Relaxed surfaces of PrTe3SnK (P3m1)

Miller indices refer to the conventional cell with roughly a = 4.6 Å, c = 12.1 Å. A slab's termination, or an adsorbate's site, needn't be the most stable one. Unless it was free, the lattice is the bulk crystal's, which may come from another functional.

A (01-12) slab (5 K, 5 Pr, 5 Sn and 15 Te atoms), relaxed in r2SCAN+rVV10 with the first 6 atoms held:
30
Lattice="4.5443 0 0 0 14.4134 0 0 0 29.0721" pbc="T T F"
Te 0 14.32 14.374
Pr 2.272 2.137 14.486
Sn 2.272 6.968 14.468
K 2.272 11.671 14.534
Te 0 4.401 14.575
Te 0 9.017 14.698
Te 0 9.967 7.644
K 2.272 7.312 7.791
Te 0 14.343 8.006
Pr 2.272 12.049 8.085
Sn 2.272 2.596 8.215
Te 0 4.602 8.185
Te 2.272 2.21 11.199
Sn 0 4.872 11.215
K 0 9.438 11.213
Te 2.272 12.096 11.156
Pr 0 14.324 11.172
Te 2.272 6.836 11.334
Te 2.272 2.017 17.633
Pr 0 4.22 17.827
Te 2.272 6.501 17.761
K 0 13.765 17.859
Sn 0 9.1 17.974
Te 2.272 11.132 18.049
Pr 2.272 6.546 20.836
Te 0 4.293 21.003
Te 0 8.674 21.104
Sn 2.272 11.487 21.053
Te 0 13.417 21.218
K 2.272 1.609 21.262

A (11-20) slab (5 K, 5 Pr, 5 Sn and 15 Te atoms), relaxed in r2SCAN+rVV10:
30
Lattice="7.871 0 0 0 12.0746 0 0 0 24.6486" pbc="T T F"
K 2.739 7.921 7.561
Te 5.269 10.415 7.606
Te 2.373 1.819 7.827
Te 0.047 5.617 7.847
Sn 5.583 4.015 8.024
Pr 7.768 0.03 8.051
Sn 1.33 3.929 9.947
Te 3.962 5.578 9.928
K 6.486 7.979 9.934
Pr 3.866 12.065 9.925
Te 1.288 10.169 9.992
Te 6.519 1.892 10.17
Te 2.574 1.728 12.324
Sn 5.351 4.246 12.324
Te 7.819 5.751 12.324
K 2.65 7.867 12.324
Te 5.184 10.282 12.324
Pr 0.017 11.926 12.324
Te 6.519 1.892 14.479
Sn 1.33 3.929 14.701
Te 3.962 5.578 14.72
K 6.486 7.979 14.715
Te 1.288 10.169 14.656
Pr 3.866 12.065 14.723
Pr 7.768 0.03 16.597
Sn 5.583 4.015 16.625
Te 2.373 1.819 16.822
Te 0.047 5.617 16.802
Te 5.269 10.415 17.043
K 2.739 7.921 17.088

A (01-13) slab (5 K, 5 Pr, 5 Sn and 15 Te atoms), relaxed in r2SCAN+rVV10 with the first 11 atoms held:
30
Lattice="4.5443 0 0 -2.2721 16.8875 0 0 0 29.0232" pbc="T T F"
Te 2.272 12.282 12.627
Sn 0 10.227 12.802
Te 2.272 7.731 13.408
Pr 0 5.492 13.762
Te 2.272 3.283 14.088
K 0 0.716 14.762
Te 0 15.033 15.441
Sn 2.272 12.978 15.615
Te 0 10.482 16.222
Pr 2.272 8.243 16.576
Te 0 6.034 16.901
Te 2.272 2.038 7.84
Pr 2.272 16.783 8.35
Te 0 14.592 8.357
K 2.272 12.101 8.921
Te 0 9.536 9.936
Sn 2.272 7.528 10.368
Te 0 5.081 10.646
Pr 2.272 2.788 10.817
Te 0 0.594 11.382
K 0 14.849 11.818
K 2.272 3.432 17.5
Te 0 0.847 18.169
Sn 0 15.604 18.363
Te 2.272 13.219 19.048
Pr 0 11.061 19.216
Te 2.272 8.881 19.737
K 0 6.26 20.415
Te 2.272 3.569 20.923
Sn 0 1.663 21.008

A (01-11) slab (8 K, 8 Pr, 8 Sn and 24 Te atoms), relaxed in r2SCAN+rVV10 with the first 22 atoms held:
48
Lattice="9.0886 0 0 -2.2721 12.6997 0 0 0 30.527" pbc="T T F"
Te 0 7.795 12.276
Te 4.544 7.795 12.276
K 2.272 10.4 12.807
K 6.816 10.4 12.807
Te 2.272 0.3 13.339
Te 6.816 0.3 13.339
Pr 0 2.425 14.026
Pr 4.544 2.425 14.026
Te 2.272 4.589 14.701
Te 6.816 4.589 14.701
Sn 0 7.095 15.263
Sn 4.544 7.095 15.263
Te 2.272 9.014 16.018
Te 6.816 9.014 16.018
K 0 11.62 16.548
K 4.544 11.62 16.548
Te 0 1.52 17.081
Te 4.544 1.52 17.081
Pr 2.272 3.644 17.768
Pr 6.816 3.644 17.768
Te 0 5.808 18.442
Te 4.544 5.808 18.442
Sn 0.005 4.886 8.174
Te 2.249 6.591 8.634
Te 6.837 6.574 8.63
K 4.558 9.212 8.919
K -0.013 9.208 8.959
Te 2.277 11.842 9.457
Te 6.813 11.882 9.488
Pr 2.307 1.07 10.359
Pr 6.782 1.076 10.36
Te 0.003 3.353 10.924
Te 4.543 3.29 10.978
Sn 2.287 5.914 11.457
Sn 6.802 5.912 11.458
Sn 2.15 8.395 18.993
Sn 6.938 8.399 18.994
Te 0.003 10.296 19.726
Te 4.541 10.179 19.856
K 0.024 0.18 20.386
K 4.517 0.21 20.385
Te 2.228 2.837 20.944
Te 6.858 2.826 20.941
Pr -0.004 5.018 21.387
Pr 4.545 4.981 21.352
Te 2.32 7.015 22.249
Te 6.767 7.016 22.255
Sn 4.541 8.896 22.518

A (0001) slab (4 K, 4 Pr, 4 Sn and 12 Te atoms), relaxed in r2SCAN+rVV10 with the first 12 atoms held:
24
Lattice="9.0886 0 0 -4.5443 7.871 0 0 0 27.6346" pbc="T T F"
K 0 2.624 11.684
K 4.544 2.624 11.684
K -2.272 6.559 11.684
K 2.272 6.559 11.684
Te 2.272 1.312 13.99
Te 6.816 1.312 13.99
Te 0 5.247 13.99
Te 4.544 5.247 13.99
Pr 0 0 15.798
Pr 4.544 0 15.798
Pr -2.272 3.935 15.798
Pr 2.272 3.935 15.798
Sn 2.164 1.374 7.949
Sn 6.925 1.374 7.949
Sn 0 5.122 7.949
Te 4.544 0 9.325
Te 0 0.008 9.354
Te -2.265 3.931 9.354
Te 2.265 3.931 9.354
Te 0 2.624 17.505
Te 4.544 2.646 17.684
Te -2.292 6.548 17.684
Te 2.292 6.548 17.684
Sn 4.544 5.247 19.036
